Relaxed crystal structures

Sr3Ge2N2 (P21/m), relaxed in r2SCAN:
{"group": "P2_1/m", "cell": {"a": 9.041, "b": 3.884, "c": 9.636, "beta": 112.44}, "sites": [["Sr", "2e", 0.0197, 0.25, 0.1702], ["Sr", "2e", 0.6194, 0.25, 0.8537], ["Sr", "2e", 0.8169, 0.25, 0.4433], ["Ge", "2e", 0.2568, 0.25, 0.8482], ["Ge", "2e", 0.4158, 0.25, 0.4437], ["N", "2e", 0.0694, 0.25, 0.6741], ["N", "2e", 0.1842, 0.25, 0.0067]]}

Ba3Ge2N2 (P21/m), relaxed in r2SCAN:
{"group": "P2_1/m", "cell": {"a": 9.68, "b": 4.047, "c": 10.155, "beta": 113.62}, "sites": [["Ba", "2e", 0.0277, 0.25, 0.1733], ["Ba", "2e", 0.6164, 0.25, 0.8581], ["Ba", "2e", 0.8136, 0.25, 0.4413], ["Ge", "2e", 0.2456, 0.25, 0.8465], ["Ge", "2e", 0.4226, 0.25, 0.4459], ["N", "2e", 0.0702, 0.25, 0.6758], ["N", "2e", 0.1809, 0.25, -0.0018]]}

Ti2GeN (P63/mmc), relaxed in PBEsol:
{"group": "P6_3/mmc", "cell": {"a": 2.999, "c": 12.815}, "sites": [["Ti", "4f", "1/3", "2/3", 0.5893], ["Ge", "2c", "1/3", "2/3", 0.25], ["N", "2a", 0, 0, 0]]}

Ba2GaGeN (P21/m), relaxed in r2SCAN:
{"group": "P2_1/m", "cell": {"a": 7.277, "b": 4.204, "c": 9.348, "beta": 108.98}, "sites": [["Ba", "2e", 0.1907, 0.25, 0.3815], ["Ba", "2e", 0.203, 0.25, 0.9613], ["Ga", "2e", 0.54, 0.25, 0.755], ["Ge", "2e", 0.657, 0.25, 0.2964], ["N", "2e", 0.8143, 0.25, 0.8279]]}

Ba2GaGeN (P21/m), relaxed in r2SCAN:
{"group": "P2_1/m", "cell": {"a": 4.877, "b": 4.237, "c": 13.651, "beta": 90.43}, "sites": [["Ba", "2e", 0.4486, 0.75, 0.1605], ["Ba", "2e", 0.0018, 0.25, 0.3646], ["Ga", "2e", -0.0212, 0.25, 0.0537], ["Ge", "2e", 0.5023, 0.75, 0.4448], ["N", "2e", 0.1226, 0.25, 0.1786]]}

Sr2GaGeN (P21/m), relaxed in r2SCAN:
{"group": "P2_1/m", "cell": {"a": 6.915, "b": 4.065, "c": 8.771, "beta": 108.62}, "sites": [["Sr", "2e", 0.1871, 0.25, 0.3776], ["Sr", "2e", 0.2016, 0.25, 0.9661], ["Ga", "2e", 0.5351, 0.25, 0.7533], ["Ge", "2e", 0.6747, 0.25, 0.2987], ["N", "2e", 0.8224, 0.25, 0.8293]]}
